Relaxed structures from a DFT study of the aqueous equilibrium [Sn(H2O)5]²⁺ + C2H8N2 ⇌ [Sn(C2H8N2)(H2O)2]²⁺ + 3 H2O; ligand, in any protonation state: ethylenediamine

They can include metastable forms and fragments. Learned potentials proposed many of the starting structures.

A dissolved species (2 C, 12 H, 2 N, 2 O and 1 Sn atoms, charge +2, singlet), relaxed in B3LYP-D4 in a continuum of water:
19
pbc="F F F"
Sn 0.347 -0.069 1.755
N -0.101 1.428 0.043
C -0.632 0.738 -1.162
C 0.124 -0.561 -1.382
N 0.08 -1.381 -0.143
H 0.771 1.919 -0.18
H -0.759 2.144 0.366
H -0.54 1.384 -2.047
H -1.698 0.537 -0.99
H 1.179 -0.358 -1.617
H -0.313 -1.114 -2.226
H -0.824 -1.859 -0.064
H 0.793 -2.116 -0.172
O 2.643 0.263 0.824
O -2.162 -0.187 1.598
H -2.503 -1.052 1.885
H 3.322 -0.134 1.395
H -2.579 0.456 2.195
H 2.854 -0.038 -0.076

A dissolved species (2 C, 14 H, 2 N, 3 O and 1 Sn atoms, charge +2, singlet), relaxed in B3LYP-D4 in a continuum of water:
22
pbc="F F F"
Sn 1.643 0.144 -1.405
N -1.845 0.571 0.004
C -1.431 -0.103 1.266
C 0.021 0.136 1.642
N 0.999 -0.551 0.76
H -2.856 0.472 -0.145
H -1.337 0.169 -0.845
H -2.067 0.282 2.073
H -1.637 -1.177 1.147
H 0.25 1.21 1.657
H 0.144 -0.241 2.669
H 0.733 -1.538 0.661
H 1.901 -0.57 1.248
O 0.466 2.32 -0.657
O -0.298 -0.416 -1.958
O 2.031 -2.338 -1.543
H 2.782 -2.664 -1.019
H -0.525 -0.121 -2.854
H 1.001 2.823 -0.021
H 1.277 -2.893 -1.282
H -1.624 1.575 0.027
H 0.371 2.91 -1.423

A dissolved species (2 C, 16 H, 2 N, 4 O and 1 Sn atoms, charge +2, singlet), relaxed in B3LYP-D4 in a continuum of water:
25
pbc="F F F"
Sn 1.483 0.187 -0.988
N -1.952 0.027 0.563
C -1.434 -0.629 1.796
C -0.016 -0.22 2.154
N 1.01 -0.702 1.199
H -1.852 1.049 0.611
H -2.946 -0.19 0.428
H -2.098 -0.355 2.626
H -1.504 -1.715 1.641
H 0.063 0.874 2.236
H 0.188 -0.637 3.152
H 0.892 -1.71 1.048
H 1.927 -0.61 1.648
O 0.067 2.108 -0.094
O -0.357 -0.713 -1.453
O 0.502 1.68 -3.215
O 2.249 -2.305 -1.034
H 1.613 -2.842 -1.536
H -0.674 -0.438 -2.327
H 1.067 2.448 -3.391
H 0.493 2.583 0.639
H 3.094 -2.419 -1.499
H -1.415 -0.291 -0.307
H -0.018 2.764 -0.806
H -0.385 2.055 -3.09

A dissolved species (2 C, 12 H, 2 N, 2 O and 1 Sn atoms, charge +2, singlet), relaxed in B3LYP-D4 in a continuum of water:
19
pbc="F F F"
Sn -1.832 0.272 1.275
N 0.143 -0.891 0.745
C 0.381 -1.501 -0.589
C -0.036 -0.628 -1.761
N 0.591 0.725 -1.731
H 0.235 -1.626 1.455
H 0.893 -0.224 0.961
H -0.202 -2.43 -0.65
H 1.446 -1.766 -0.677
H -1.124 -0.472 -1.789
H 0.26 -1.124 -2.694
H 1.612 0.679 -1.613
H 0.167 1.3 -0.944
O -0.772 1.813 0.35
O -0.612 0.8 3.2
H 0.411 1.227 -2.61
H -1.322 2.586 0.143
H 0.281 1.163 3.061
H -0.519 0.096 3.867

A dissolved species with 12 outer waters (2 C, 36 H, 2 N, 14 O and 1 Sn atoms, charge +2, singlet), relaxed in B3LYP-D4 in a continuum of water:
55
pbc="F F F"
Sn 1.151 0.235 1.304
N 0.28 2.295 0.567
C -0.523 2.143 -0.665
C 0.126 1.123 -1.589
N 0.355 -0.146 -0.859
H 1.07 2.928 0.412
H -0.295 2.695 1.328
H -0.632 3.104 -1.19
H -1.525 1.807 -0.372
H 1.101 1.489 -1.94
H -0.512 0.952 -2.47
H -0.521 -0.668 -0.774
H 0.996 -0.744 -1.386
O 3.059 0.831 -0.095
O -1.342 -0.381 1.495
H -1.333 -1.367 1.492
H 3.863 0.962 0.474
H -1.828 -0.074 2.299
H 3.267 0.003 -0.605
O -0.989 -3.016 0.826
H -1.309 -3.832 1.238
H -1.464 -2.94 -0.044
O -2.907 0.805 3.353
H -3.757 0.715 2.847
H -3.095 0.521 4.26
O 6.051 -1.225 -0.312
H 5.168 -1.449 -0.688
H 6.367 -2.042 0.102
O 5.406 0.916 1.279
H 5.723 0.109 0.801
H 5.324 0.647 2.207
O -5.053 0.465 1.72
H -4.56 0.227 0.897
H -5.533 1.279 1.503
O -1.465 3.113 2.799
H -2.094 3.832 2.642
H -2.023 2.333 3.028
O 1.689 -2.537 0.633
H 0.741 -2.82 0.673
H 2.114 -2.95 1.401
O -2.321 -2.54 -1.485
H -1.724 -2.276 -2.202
H -2.76 -1.703 -1.191
O 2.19 -1.265 -3.671
H 1.476 -1.903 -3.828
H 1.747 -0.402 -3.661
O -3.397 -0.261 -0.384
H -3.363 0.47 -1.046
H -2.615 -0.151 0.204
O -3.494 1.67 -2.357
H -3.513 2.572 -2.001
H -2.692 1.646 -2.903
O 3.483 -1.598 -1.255
H 3.058 -1.55 -2.144
H 2.836 -2.05 -0.667

A dissolved species with 12 outer waters (2 C, 40 H, 2 N, 16 O and 1 Sn atoms, charge +2, singlet), relaxed in B3LYP-D4 in a continuum of water:
61
pbc="F F F"
Sn 1.465 0.63 0.784
N -2.229 0.041 1.687
C -1.796 -0.729 2.882
C -0.478 -0.255 3.472
N 0.7 -0.598 2.642
H -2.439 1.017 1.922
H -3.073 -0.387 1.26
H -2.584 -0.635 3.641
H -1.731 -1.784 2.583
H -0.497 0.83 3.643
H -0.378 -0.742 4.455
H 0.62 -1.576 2.336
H 1.541 -0.565 3.244
O -0.151 2.368 1.506
O -0.259 -0.115 -0.187
O 0.763 2.555 -1.851
O 2.35 -1.765 0.311
H 1.681 -2.449 0.566
H -0.474 0.397 -0.981
H 0.967 3.353 -2.36
H 0.357 3.213 1.599
H 2.431 -1.799 -0.681
H -1.494 0.038 0.925
H -0.778 2.514 0.757
H -0.149 2.691 -1.502
O -1.591 -0.987 -3.18
H -0.705 -0.552 -3.245
H -1.493 -1.649 -2.466
O -3.954 -1.337 -0.086
H -3.863 -0.626 -0.766
H -4.875 -1.633 -0.123
O 0.861 0.237 -3.321
H 1.112 0.461 -4.247
H 0.845 1.092 -2.823
O -1.382 -2.467 -0.688
H -2.312 -2.293 -0.435
H -0.92 -1.604 -0.494
O -3.237 0.666 -1.834
H -3.908 1.017 -2.439
H -2.631 0.108 -2.399
O 1.377 4.618 1.754
H 1.752 4.858 0.892
H 0.908 5.416 2.046
O 2.554 -1.676 -2.374
H 2.277 -2.492 -2.817
H 1.935 -0.977 -2.711
O 4.517 -1.577 1.96
H 3.773 -1.722 1.325
H 4.893 -2.456 2.119
O 3.251 -0.505 4.152
H 3.765 -0.876 3.392
H 3.565 0.407 4.244
O 0.36 -3.396 1.209
H 0.486 -4.356 1.227
H -0.36 -3.228 0.551
O -1.759 2.697 -0.716
H -2.318 1.976 -1.104
H -2.271 3.514 -0.819
O 1.57 0.699 -5.951
H 2.445 1.106 -6.055
H 0.969 1.29 -6.431
